Relaxed point defects in ZnCu2O2 (P3121)

Each is one defect in a periodic cell, named by the atoms that it adds and removes. Nearby atoms may have rearranged, and its site needn't be the most stable one. Unless it was free, the lattice is the bulk crystal's, which may come from another functional.

O in place of one Zn atom (Cu36O37Zn17, charge -3, atomic moments summing to 1 μB), relaxed in r2SCAN:
90
Lattice="8.455 4.8815 0 0 9.763 0 0 0 13.2051" pbc="T T T"
Zn 1.483 2.621 0.144
Zn 7.566 12.341 0.22
O 0.897 4.494 0.615
O 3.708 9.161 0.623
O 6.72 4.396 0.687
Cu 2.476 5.414 1.063
Cu 5.169 10.302 1.085
Cu 3.902 2.898 1.164
Cu 6.439 7.945 1.205
Cu 7.893 5.817 1.292
O 2.324 1.507 1.457
O 4.144 6.217 1.457
O 6.906 11.035 1.498
Cu 1.798 9.403 1.614
Zn 5.405 4.777 2.109
Zn 8.108 9.431 2.197
O 0 2.414 2.356
O 0.95 7.985 2.575
O 4.153 3.477 2.962
O 6.246 8.466 3.019
Cu 1.585 1.627 3.201
Cu 3.823 6.703 3.223
Cu 8.001 13.877 3.204
Cu 2.453 4.252 3.289
Cu 6.698 11.481 3.282
Cu 4.64 9.34 3.387
O 0.824 5.146 3.691
O 6.543 5.245 3.691
O 3.246 10.464 3.988
Zn 7.28 7.115 4.104
Zn 1.436 7.065 4.181
Zn 4.417 12.019 4.455
O 0.662 1.708 4.972
O 3.333 6.74 5.011
O 6.249 11.497 5.098
Cu 0.689 9.633 5.425
Cu 6.329 9.614 5.418
Cu 0.664 4.792 5.487
Cu 3.513 4.901 5.464
Cu 6.356 4.878 5.484
Cu 3.369 9.846 5.7
O 0.617 7.78 5.886
O 6.309 7.757 5.853
O 3.436 3.065 5.979
Zn 1.533 2.555 6.502
Zn 4.405 7.505 6.465
Zn 7.197 12.376 6.57
O 0.945 4.384 7.271
O 6.617 4.437 7.271
O 3.832 9.246 7.377
Cu 6.77 7.804 7.644
Cu 2.491 5.437 7.673
Cu 8.188 5.441 7.694
Cu 1.136 7.84 7.662
Cu 5.374 10.314 7.702
Cu 3.919 2.991 7.752
O 4.18 6.267 8.015
O 1.387 1.411 8.136
O 7.004 11.19 8.144
Zn 5.439 4.843 8.798
Zn 8.219 9.688 8.784
Zn 2.629 9.728 8.865
O 6.984 8.219 9.447
O 4.225 3.377 9.524
O 1.388 8.263 9.452
Cu 3.914 6.694 9.789
Cu 1.129 1.841 9.925
Cu 2.54 4.199 9.884
Cu 5.366 9.11 9.927
Cu 8.2 13.993 9.94
Cu 6.826 11.595 9.951
O 0.992 5.248 10.247
O 6.622 5.232 10.318
O 3.848 10.19 10.322
Zn 7.19 7.045 11.047
Zn 1.535 7.085 11.063
Zn 4.521 11.969 11.127
O 3.467 6.677 11.569
O 0.629 1.9 11.709
O 6.423 11.641 11.752
Cu 0.715 4.859 12.034
Cu 6.418 4.766 12.109
Cu 3.605 4.853 12.068
Cu 3.568 9.734 12.097
Cu 6.428 9.778 12.149
Cu 0.76 9.83 12.238
O 3.476 3.049 12.517
O 6.266 7.913 12.523
O 0.72 7.994 12.526
Zn 4.343 7.462 13.132

Cu in place of one O atom (Cu37O35Zn18, charge +1), relaxed in r2SCAN:
90
Lattice="8.455 4.8815 0 0 9.763 0 0 0 13.2051" pbc="T T T"
Zn 1.227 2.705 0.124
O 0.813 4.58 0.668
O 6.589 4.581 0.663
O 3.716 9.327 0.809
Cu 2.11 10.428 0.908
Cu 3.642 2.923 1.144
Cu 2.399 5.529 1.114
Cu 8.175 5.677 1.112
Cu 6.76 7.897 1.07
Cu 1.044 7.961 1.1
Cu 5.234 10.433 1.165
O 4.074 6.326 1.539
O 6.881 11.306 1.53
Zn 5.343 4.845 2.136
Zn 8.134 9.856 2.213
Cu 1.188 1.731 2.843
O 6.982 8.31 2.849
O 4.125 3.419 2.875
Zn 2.713 9.173 2.877
O 1.164 8.059 2.954
Cu 2.451 4.186 3.29
Cu 3.889 6.761 3.319
Cu 6.733 11.675 3.333
Cu 8.07 14.007 3.25
Cu 5.378 9.145 3.365
O 6.554 5.301 3.638
O 0.901 5.159 3.735
O 3.89 10.205 3.905
Zn 7.311 7.075 4.339
Zn 4.473 12.075 4.458
Zn 1.473 6.914 4.563
O 0.779 1.817 4.766
O 3.427 6.746 5.097
O 6.326 11.62 5.133
Cu 6.313 4.924 5.433
Cu 0.798 9.791 5.401
Cu 0.619 4.769 5.515
Cu 3.553 4.893 5.508
Cu 6.42 9.762 5.552
Cu 3.61 9.834 5.69
O 3.433 3.043 5.932
O 6.295 7.883 5.851
O 0.629 7.98 5.947
Zn 1.538 2.585 6.464
Zn 4.407 7.549 6.619
Zn 7.201 12.502 6.657
O 6.534 4.546 7.231
O 0.897 4.395 7.289
O 3.794 9.332 7.436
Cu 8.096 5.537 7.643
Cu 6.74 7.9 7.648
Cu 3.865 3.003 7.732
Cu 2.414 5.476 7.682
Cu 1.082 7.944 7.738
Cu 5.311 10.43 7.76
O 1.315 1.444 8.05
O 4.067 6.317 8.107
O 6.958 11.275 8.168
Zn 5.328 4.866 8.761
Zn 8.173 9.785 8.793
Zn 2.537 9.798 8.877
O 6.888 8.347 9.438
O 4.082 3.433 9.511
O 1.261 8.37 9.527
Cu 1.041 1.949 9.815
Cu 2.427 4.275 9.901
Cu 3.851 6.732 9.898
Cu 5.251 9.167 9.931
Cu 8.047 14.059 9.891
Cu 6.668 11.653 9.958
O 0.895 5.325 10.3
O 6.493 5.296 10.287
O 3.715 10.179 10.405
Zn 7.099 7.118 10.939
Zn 1.505 7.128 11.025
Zn 4.274 12.022 11.078
O 0.531 1.987 11.59
O 3.392 6.744 11.692
O 6.169 11.662 11.741
Cu 3.451 4.885 12.126
Cu 6.258 4.926 12.084
Cu 0.598 4.958 12.079
Cu 6.315 9.807 12.139
Cu 0.697 9.914 12.066
Cu 3.542 9.716 12.175
O 3.225 3.055 12.545
O 6.219 7.941 12.514
O 0.59 8.058 12.514
Zn 4.389 7.489 13.201
Zn 7.163 12.518 13.2

Cu in place of one O atom (Cu37O35Zn18, charge -1), relaxed in r2SCAN:
90
Lattice="8.455 4.8815 0 0 9.763 0 0 0 13.2051" pbc="T T T"
Zn 4.584 7.487 0.085
O 5.918 3.981 0.391
O 0.871 4.747 0.675
Cu 7.396 5.124 0.678
O 3.825 9.22 0.776
Cu 7.377 7.422 1.022
Cu 1.082 8.179 1.038
Cu 2.46 5.641 1.157
Cu 5.291 10.347 1.151
Cu 0.881 1.154 1.349
Cu 3 2.44 1.516
O 6.929 11.197 1.544
O 4.183 6.292 1.572
Zn 5.332 4.713 2.136
Zn 8.174 9.758 2.247
Zn 2.77 9.852 2.36
O 6.991 8.286 2.786
O 1.403 8.386 2.847
O 4.095 3.434 2.929
Cu 8.202 14.188 3.088
Cu 2.488 4.334 3.338
Cu 6.732 11.641 3.317
Cu 1.573 1.969 3.41
Cu 3.994 6.718 3.359
Cu 5.406 9.083 3.35
O 6.581 5.274 3.621
O 0.937 5.35 3.741
O 3.929 10.089 3.927
Zn 7.259 7.091 4.297
Zn 1.631 7.151 4.349
Zn 4.418 12.001 4.446
O 0.629 1.868 5.041
O 3.478 6.737 5.136
O 6.306 11.619 5.112
Cu 6.335 4.884 5.407
Cu 0.756 9.783 5.436
Cu 0.688 4.961 5.53
Cu 6.441 9.756 5.537
Cu 3.587 4.885 5.552
Cu 3.591 9.751 5.686
O 0.674 7.941 5.882
O 6.325 7.88 5.902
O 3.462 3.034 5.99
Zn 1.533 2.742 6.539
Zn 4.454 7.531 6.648
Zn 7.258 12.472 6.587
O 6.546 4.497 7.209
O 0.921 4.52 7.311
O 3.784 9.303 7.454
Cu 8.099 5.514 7.623
Cu 2.471 5.531 7.74
Cu 1.136 7.948 7.679
Cu 6.774 7.902 7.695
Cu 5.31 10.393 7.739
Cu 3.872 2.964 7.798
O 1.338 1.429 7.978
O 6.964 11.249 8.088
O 4.145 6.322 8.169
Zn 5.346 4.802 8.735
Zn 8.179 9.799 8.843
Zn 2.569 9.844 8.9
O 1.316 8.369 9.475
O 6.9 8.352 9.483
O 4.089 3.401 9.583
Cu 1.014 1.946 9.705
Cu 6.625 11.642 9.854
Cu 8.106 14.057 9.864
Cu 2.451 4.292 9.953
Cu 3.961 6.725 9.969
Cu 5.239 9.177 9.957
O 6.537 5.291 10.22
O 0.937 5.393 10.304
O 3.697 10.202 10.453
Zn 7.049 7.071 11.009
Zn 1.66 7.199 11.004
Zn 4.224 12.036 11.248
O 0.54 1.954 11.457
O 6.17 11.621 11.63
O 3.49 6.754 11.757
Cu 6 4.652 11.871
Cu 0.589 5.128 12.1
Cu 6.344 9.8 12.106
Cu 0.688 9.91 12.122
Cu 3.46 4.893 12.212
Cu 3.494 9.726 12.23
O 0.59 8.005 12.462
O 6.341 7.99 12.579
O 3.233 3.087 12.722
Zn 1.27 2.901 12.999
Zn 7.23 12.287 13.158

Cu in place of one O atom (Cu37O35Zn18, charge -3), relaxed in r2SCAN:
90
Lattice="8.455 4.8815 0 0 9.763 0 0 0 13.2051" pbc="T T T"
Zn 4.598 7.465 0.079
Zn 7.36 12.387 0.124
Cu 7.666 8.057 0.576
O 3.727 9.174 0.594
O 6.694 4.504 0.673
Cu 2.256 10.445 0.88
O 0.7 5.957 0.971
Cu 5.025 10.418 1.098
Cu 3.52 2.906 1.152
Cu 8.296 5.593 1.198
Cu 1.119 8.161 1.215
Cu 2.506 5.922 1.26
O 6.552 11.353 1.549
O 4.32 6.253 1.565
Cu 1.074 2.592 1.921
Zn 5.406 4.669 2.115
Zn 8.111 9.743 2.259
O 6.65 8.447 2.792
O 4.005 3.457 2.895
O 1.159 8.388 3.102
Zn 1.65 10.439 3.242
Cu 2.341 4.284 3.274
Cu 5.007 9.16 3.304
Cu 6.578 11.61 3.343
Cu 7.857 13.896 3.349
Cu 3.997 6.696 3.35
O 6.41 5.297 3.709
O 0.827 5.282 3.865
O 3.518 10.204 3.889
Zn 7.431 7.088 3.971
Zn 1.587 7.052 4.421
Zn 4.323 11.953 4.394
O 0.651 1.503 4.902
O 3.442 6.682 5.129
O 6.189 11.481 5.147
Cu 6.374 9.585 5.416
Cu 3.519 4.836 5.515
Cu 6.256 4.906 5.505
Cu 0.625 4.829 5.641
Cu 0.622 9.498 5.574
Cu 3.556 9.662 5.639
O 6.408 7.709 5.779
O 3.383 2.991 5.915
O 0.576 7.658 6.042
Zn 1.463 2.542 6.33
Zn 4.566 7.392 6.587
Zn 7.11 12.377 6.608
O 6.514 4.415 7.286
O 0.934 4.298 7.386
O 3.902 9.161 7.37
Cu 6.884 7.826 7.562
Cu 3.834 2.927 7.713
Cu 8.104 5.407 7.667
Cu 5.413 10.277 7.685
O 1.436 1.231 7.817
Cu 2.46 5.385 7.755
Cu 1.075 7.732 7.815
O 4.12 6.247 8.141
O 7.03 11.161 8.169
Zn 5.328 4.768 8.807
Zn 2.628 9.639 8.783
Zn 8.306 9.742 8.951
O 6.982 8.282 9.366
Cu 1.067 1.807 9.505
O 4.077 3.356 9.501
O 1.369 8.247 9.561
Cu 3.909 6.717 9.919
Cu 5.357 9.119 9.883
Cu 6.78 11.606 9.947
Cu 8.141 13.961 9.904
Cu 2.453 4.23 10.015
O 6.552 5.183 10.283
O 3.819 10.164 10.258
O 0.923 5.225 10.568
Zn 7.084 7.04 10.88
Zn 4.417 11.955 11.064
O 0.574 1.908 11.237
Zn 1.546 7.067 11.161
O 3.481 6.816 11.715
O 6.323 11.674 11.734
Cu 3.558 9.67 12.015
Cu 6.371 4.841 12.102
Cu 6.376 9.815 12.137
Cu 0.766 9.949 12.054
Cu 3.552 4.984 12.165
O 3.428 3.147 12.449
O 6.273 7.942 12.421
Cu 0.54 5.037 12.5
O 0.657 8.133 12.53
Zn 1.436 2.719 12.788

Cu in place of one O atom (Cu37O35Zn18, charge -2, atomic moments summing to 0.8 μB), relaxed in r2SCAN:
90
Lattice="8.455 4.8815 0 0 9.763 0 0 0 13.2051" pbc="T T T"
Zn 4.598 7.461 0.071
Zn 7.346 12.394 0.109
Cu 7.678 8.048 0.591
O 3.729 9.184 0.583
O 6.689 4.511 0.676
Cu 2.251 10.418 0.898
O 0.706 5.932 0.957
Cu 3.542 2.909 1.147
Cu 5.036 10.411 1.091
Cu 8.304 5.571 1.176
Cu 1.114 8.14 1.213
Cu 2.513 5.916 1.256
O 6.557 11.355 1.545
O 4.321 6.266 1.568
Cu 1.103 2.567 1.927
Zn 5.403 4.679 2.121
Zn 8.109 9.785 2.256
O 6.731 8.429 2.783
O 4.016 3.442 2.89
O 1.15 8.37 3.096
Zn 1.698 10.403 3.247
Cu 2.364 4.282 3.276
Cu 3.998 6.698 3.35
Cu 5.072 9.145 3.293
Cu 6.577 11.612 3.341
Cu 7.865 13.913 3.353
O 6.418 5.307 3.709
O 0.844 5.256 3.854
O 3.569 10.18 3.877
Zn 7.393 7.095 4.047
Zn 1.586 7.043 4.426
Zn 4.33 11.95 4.401
O 0.663 1.534 4.865
O 3.445 6.677 5.124
O 6.2 11.491 5.143
Cu 6.378 9.606 5.437
Cu 3.524 4.832 5.519
Cu 6.263 4.904 5.505
Cu 0.634 4.822 5.63
Cu 0.629 9.526 5.559
Cu 3.569 9.667 5.633
O 6.389 7.729 5.793
O 3.385 2.988 5.918
O 0.581 7.685 6.03
Zn 1.464 2.541 6.335
Zn 4.54 7.402 6.596
Zn 7.12 12.38 6.61
O 6.508 4.416 7.283
O 0.926 4.304 7.378
O 3.89 9.178 7.37
Cu 6.863 7.836 7.576
Cu 3.822 2.936 7.719
Cu 2.451 5.389 7.748
Cu 8.09 5.41 7.661
Cu 5.399 10.29 7.697
O 1.405 1.245 7.83
Cu 1.074 7.74 7.804
O 4.11 6.246 8.14
O 7.021 11.165 8.17
Zn 5.326 4.773 8.807
Zn 2.61 9.643 8.779
Zn 8.292 9.743 8.942
O 6.976 8.278 9.379
Cu 1.06 1.797 9.534
O 4.071 3.36 9.507
O 1.353 8.249 9.554
Cu 3.906 6.708 9.921
Cu 5.346 9.114 9.885
Cu 6.762 11.608 9.944
Cu 8.126 13.957 9.899
Cu 2.447 4.229 10.007
O 6.545 5.183 10.289
O 3.805 10.162 10.256
O 0.921 5.223 10.552
Zn 7.08 7.037 10.892
Zn 1.556 7.074 11.145
Zn 4.403 11.953 11.061
O 0.576 1.89 11.272
O 3.483 6.795 11.719
O 6.303 11.678 11.731
Cu 3.568 9.659 12.008
Cu 0.773 9.928 12.04
Cu 6.362 4.842 12.105
Cu 6.373 9.818 12.131
Cu 3.532 4.963 12.176
O 6.282 7.949 12.439
O 3.389 3.116 12.464
Cu 0.537 5.08 12.465
O 0.661 8.125 12.533
Zn 1.411 2.775 12.79

Zn in place of one O atom (Cu36O35Zn19, charge +2), loosely relaxed in r2SCAN:
90
Lattice="8.455 4.8815 0 0 9.763 0 0 0 13.2051" pbc="T T T"
O 0.815 4.625 0.679
O 6.607 4.578 0.65
O 3.711 9.325 0.823
Zn 2.101 10.467 0.882
Cu 3.635 2.937 1.135
Cu 2.426 5.529 1.128
Cu 8.161 5.706 1.127
Cu 1.032 7.936 1.117
Cu 6.784 7.912 1.084
Cu 5.254 10.429 1.172
O 6.895 11.309 1.535
O 4.109 6.304 1.557
Zn 5.383 4.808 2.142
Zn 8.149 9.87 2.25
Zn 2.917 8.928 2.835
Cu 1.209 1.714 2.868
O 4.129 3.403 2.861
O 7.008 8.313 2.859
O 1.2 8.092 2.953
Cu 2.47 4.189 3.305
Cu 3.933 6.687 3.348
Cu 6.736 11.688 3.334
Cu 8.11 14.038 3.258
Cu 5.415 9.171 3.383
O 6.58 5.312 3.631
O 0.931 5.175 3.747
O 3.869 10.202 3.853
Zn 7.323 7.088 4.369
Zn 4.464 12.06 4.461
Zn 1.479 6.931 4.579
O 0.79 1.816 4.767
O 3.435 6.734 5.109
O 6.323 11.635 5.129
Cu 6.323 4.935 5.428
Cu 0.808 9.794 5.416
Cu 0.629 4.783 5.524
Cu 3.562 4.886 5.528
Cu 3.595 9.834 5.645
Cu 6.429 9.784 5.562
O 3.434 3.038 5.933
O 6.292 7.908 5.852
O 0.621 7.985 5.952
Zn 1.536 2.6 6.467
Zn 4.407 7.564 6.627
Zn 7.19 12.512 6.661
O 6.525 4.559 7.228
O 0.89 4.405 7.299
O 3.783 9.354 7.404
Cu 8.085 5.552 7.638
Cu 3.851 3.004 7.738
Cu 2.402 5.49 7.685
Cu 1.071 7.947 7.745
Cu 6.737 7.917 7.65
Cu 5.296 10.445 7.753
O 1.305 1.452 8.045
O 4.054 6.328 8.108
O 6.939 11.288 8.172
Zn 5.306 4.864 8.747
Zn 8.162 9.809 8.795
Zn 2.532 9.803 8.854
O 6.885 8.361 9.443
O 4.048 3.44 9.521
O 1.245 8.394 9.531
Cu 1.02 1.941 9.809
Cu 2.396 4.284 9.905
Cu 3.852 6.733 9.901
Cu 5.239 9.166 9.922
Cu 8.021 14.061 9.878
Cu 6.639 11.658 9.96
O 0.879 5.349 10.311
O 6.466 5.288 10.284
O 3.694 10.158 10.411
Zn 7.066 7.109 10.918
Zn 1.528 7.152 11.005
Zn 4.245 12.005 11.061
O 0.499 1.924 11.586
O 3.399 6.73 11.7
O 6.135 11.654 11.745
Cu 3.436 4.863 12.125
Cu 6.248 4.917 12.078
Cu 0.571 5.027 12.093
Cu 6.305 9.802 12.136
Cu 0.67 9.863 12.062
Cu 3.558 9.66 12.168
O 3.187 3.022 12.549
O 6.24 7.938 12.531
O 0.592 8.025 12.532
Zn 1.184 2.81 13.196
Zn 4.433 7.423 13.196
Zn 7.144 12.506 13.189

Zn in place of one O atom (Cu36O35Zn19, charge -2), loosely relaxed in r2SCAN:
90
Lattice="8.455 4.8815 0 0 9.763 0 0 0 13.2051" pbc="T T T"
Zn 4.536 7.533 0.1
O 5.942 3.992 0.444
O 0.913 4.957 0.633
Cu 7.478 5.055 0.801
O 3.753 9.253 0.798
Cu 7.399 7.456 0.918
Cu 1.082 8.051 1.036
Cu 2.53 5.72 1.166
Cu 5.223 10.369 1.156
Zn 0.893 1.298 1.373
O 6.886 11.159 1.539
Cu 2.973 2.45 1.644
O 4.266 6.314 1.594
Zn 8.179 9.698 2.148
Zn 5.37 4.713 2.191
Zn 2.674 9.711 2.434
O 6.998 8.235 2.736
O 4.097 3.427 2.936
O 1.467 8.154 2.856
Cu 8.326 14.279 3.051
Cu 2.441 4.277 3.33
Cu 5.424 9.038 3.31
Cu 6.733 11.582 3.318
Cu 3.996 6.706 3.377
Cu 1.568 1.775 3.554
O 0.863 5.245 3.73
O 6.579 5.232 3.697
O 3.958 10.045 3.902
Zn 7.227 7.064 4.272
Zn 1.585 7.021 4.393
Zn 4.429 11.961 4.417
O 0.554 1.877 5.142
O 6.306 11.591 5.113
O 3.452 6.69 5.151
Cu 0.735 9.762 5.438
Cu 3.586 4.835 5.534
Cu 0.636 4.884 5.517
Cu 6.308 4.869 5.471
Cu 6.424 9.728 5.526
Cu 3.575 9.736 5.664
O 0.653 7.917 5.881
O 6.292 7.86 5.891
O 3.452 2.982 5.955
Zn 1.544 2.733 6.586
Zn 4.426 7.526 6.623
Zn 7.241 12.466 6.585
O 0.927 4.522 7.306
O 6.549 4.481 7.267
O 3.762 9.297 7.439
Cu 8.107 5.501 7.642
Cu 2.481 5.53 7.727
Cu 1.129 7.944 7.669
Cu 6.757 7.894 7.681
Cu 5.293 10.386 7.727
Cu 3.901 2.958 7.751
O 1.348 1.409 7.997
O 6.948 11.241 8.083
O 4.155 6.324 8.153
Zn 5.356 4.83 8.788
Zn 8.168 9.792 8.813
Zn 2.583 9.844 8.92
O 4.119 3.408 9.524
O 1.309 8.379 9.46
O 6.901 8.351 9.466
Cu 1.018 1.941 9.717
Cu 2.466 4.29 9.925
Cu 3.946 6.8 9.928
Cu 6.648 11.645 9.855
Cu 8.106 14.076 9.884
Cu 5.252 9.182 9.95
O 6.546 5.313 10.271
O 0.934 5.387 10.256
O 3.722 10.21 10.455
Zn 7.087 7.105 11.017
Zn 1.601 7.206 10.995
Zn 4.261 12.051 11.192
O 0.57 2.016 11.468
O 6.204 11.636 11.633
O 3.465 6.923 11.705
Cu 6.046 4.713 11.952
Cu 3.504 5.067 12.107
Cu 0.554 5.168 12.055
Cu 6.326 9.815 12.116
Cu 0.679 9.966 12.124
Cu 3.458 9.796 12.25
O 0.567 8.059 12.441
O 3.306 3.272 12.524
O 6.281 7.999 12.554
Zn 1.429 3.004 13.012
Zn 7.233 12.292 13.193

Zn in place of one O atom (Cu36O35Zn19, charge +1, atomic moments summing to 0.8 μB), relaxed in r2SCAN:
90
Lattice="8.455 4.8815 0 0 9.763 0 0 0 13.2051" pbc="T T T"
Zn 1.079 2.772 0.128
O 6.595 4.545 0.643
O 0.816 4.672 0.685
O 3.798 9.275 0.75
Zn 2.129 10.404 0.881
Cu 2.431 5.551 1.137
Cu 8.129 5.73 1.112
Cu 6.852 7.893 1.052
Cu 1.033 7.958 1.129
Cu 3.576 2.898 1.166
Cu 5.282 10.417 1.156
O 4.127 6.293 1.553
O 6.9 11.32 1.55
Zn 5.373 4.79 2.135
Zn 8.138 9.868 2.257
Cu 1.228 1.77 2.79
Zn 2.888 8.964 2.787
O 4.12 3.405 2.877
O 6.949 8.354 2.857
O 1.151 8.086 2.984
Cu 2.455 4.182 3.306
Cu 3.934 6.715 3.342
Cu 6.737 11.704 3.349
Cu 8.081 14.047 3.258
Cu 5.363 9.194 3.408
O 6.554 5.325 3.633
O 0.92 5.17 3.759
O 3.822 10.206 3.907
Zn 7.33 7.103 4.319
Zn 4.455 12.046 4.463
Zn 1.48 6.938 4.577
O 0.79 1.819 4.729
O 3.432 6.722 5.112
O 6.317 11.629 5.145
Cu 6.323 4.944 5.431
Cu 0.801 9.8 5.401
Cu 0.629 4.784 5.536
Cu 3.559 4.878 5.53
Cu 6.43 9.772 5.566
Cu 3.578 9.825 5.688
O 6.303 7.889 5.843
O 3.431 3.032 5.946
O 0.628 7.99 5.967
Zn 1.527 2.584 6.439
Zn 4.417 7.549 6.618
Zn 7.199 12.517 6.656
O 6.537 4.563 7.231
O 0.894 4.396 7.306
O 3.796 9.327 7.434
Cu 8.1 5.556 7.636
Cu 6.751 7.905 7.638
Cu 2.408 5.481 7.69
Cu 3.844 2.999 7.752
Cu 1.076 7.946 7.757
Cu 5.302 10.442 7.75
O 1.318 1.462 8.045
O 4.062 6.321 8.108
O 6.946 11.288 8.165
Zn 5.314 4.855 8.746
Zn 8.161 9.806 8.798
Zn 2.527 9.806 8.856
O 6.894 8.35 9.429
O 4.058 3.441 9.53
O 1.254 8.387 9.542
Cu 1.038 1.952 9.812
Cu 2.402 4.282 9.911
Cu 3.859 6.718 9.903
Cu 5.25 9.169 9.907
Cu 6.637 11.673 9.947
Cu 8.03 14.061 9.881
O 0.883 5.347 10.308
O 6.475 5.291 10.276
O 3.711 10.187 10.374
Zn 7.089 7.107 10.922
Zn 1.539 7.144 11.022
Zn 4.227 12.024 11.098
O 0.522 1.949 11.585
O 3.41 6.705 11.702
O 6.135 11.684 11.73
Cu 3.416 4.841 12.144
Cu 6.248 4.906 12.071
Cu 0.582 5.016 12.092
Cu 3.582 9.656 12.122
Cu 6.314 9.827 12.105
Cu 0.673 9.884 12.065
O 0.599 8.038 12.528
O 6.251 7.965 12.493
O 3.139 3.011 12.572
Zn 4.463 7.423 13.193
Zn 7.164 12.492 13.193

Zn in place of one O atom (Cu36O35Zn19, charge -1, atomic moments summing to 0.8 μB), relaxed in r2SCAN:
90
Lattice="8.455 4.8815 0 0 9.763 0 0 0 13.2051" pbc="T T T"
Zn 4.544 7.516 0.081
O 5.927 3.999 0.405
O 0.886 4.901 0.656
Cu 7.449 5.074 0.741
O 3.779 9.247 0.774
Cu 7.383 7.463 0.962
Cu 1.077 8.125 1.046
Cu 2.491 5.722 1.169
Cu 5.255 10.356 1.151
Zn 0.863 1.259 1.387
Cu 2.982 2.467 1.512
O 6.898 11.184 1.547
O 4.23 6.318 1.586
Zn 5.339 4.715 2.152
Zn 8.167 9.731 2.208
Zn 2.729 9.784 2.401
O 6.981 8.26 2.766
O 4.096 3.421 2.918
O 1.414 8.3 2.878
Cu 8.202 14.139 3.106
Cu 2.486 4.329 3.321
Cu 5.406 9.071 3.338
Cu 6.744 11.63 3.322
Cu 4.008 6.719 3.374
Cu 1.643 1.956 3.464
O 6.581 5.257 3.641
O 0.913 5.307 3.734
O 3.938 10.097 3.911
Zn 7.255 7.077 4.287
Zn 1.624 7.091 4.381
Zn 4.443 12.005 4.445
O 0.624 1.849 5.044
O 3.482 6.715 5.149
O 6.317 11.606 5.118
Cu 6.33 4.874 5.424
Cu 0.755 9.763 5.436
Cu 0.672 4.928 5.521
Cu 3.592 4.863 5.55
Cu 6.441 9.741 5.533
Cu 3.598 9.75 5.67
O 0.673 7.926 5.89
O 6.326 7.868 5.898
O 3.458 3.013 5.982
Zn 1.53 2.729 6.543
Zn 4.455 7.527 6.646
Zn 7.26 12.467 6.594
O 6.547 4.488 7.224
O 0.922 4.51 7.305
O 3.785 9.302 7.439
Cu 8.099 5.51 7.625
Cu 2.471 5.526 7.733
Cu 1.141 7.942 7.679
Cu 6.774 7.895 7.691
Cu 5.309 10.391 7.733
Cu 3.873 2.959 7.789
O 1.332 1.428 7.987
O 6.958 11.248 8.096
O 4.144 6.319 8.165
Zn 5.347 4.804 8.742
Zn 8.176 9.797 8.825
Zn 2.577 9.847 8.888
O 6.904 8.349 9.479
O 1.324 8.376 9.467
O 4.089 3.405 9.572
Cu 1.015 1.933 9.722
Cu 2.451 4.294 9.948
Cu 6.626 11.639 9.863
Cu 8.107 14.054 9.861
Cu 3.964 6.733 9.962
Cu 5.244 9.174 9.95
O 6.542 5.29 10.228
O 0.937 5.396 10.279
O 3.705 10.202 10.443
Zn 7.065 7.075 11.005
Zn 1.662 7.208 10.992
Zn 4.227 12.041 11.231
O 0.555 1.956 11.479
O 6.169 11.621 11.64
O 3.486 6.767 11.746
Cu 6.035 4.676 11.897
Cu 0.546 5.198 12.076
Cu 6.329 9.797 12.112
Cu 0.684 9.905 12.106
Cu 3.482 4.91 12.208
Cu 3.476 9.742 12.22
O 0.585 8.002 12.447
O 6.304 7.98 12.562
O 3.248 3.104 12.708
Zn 1.279 3.03 12.971
Zn 7.228 12.283 13.173
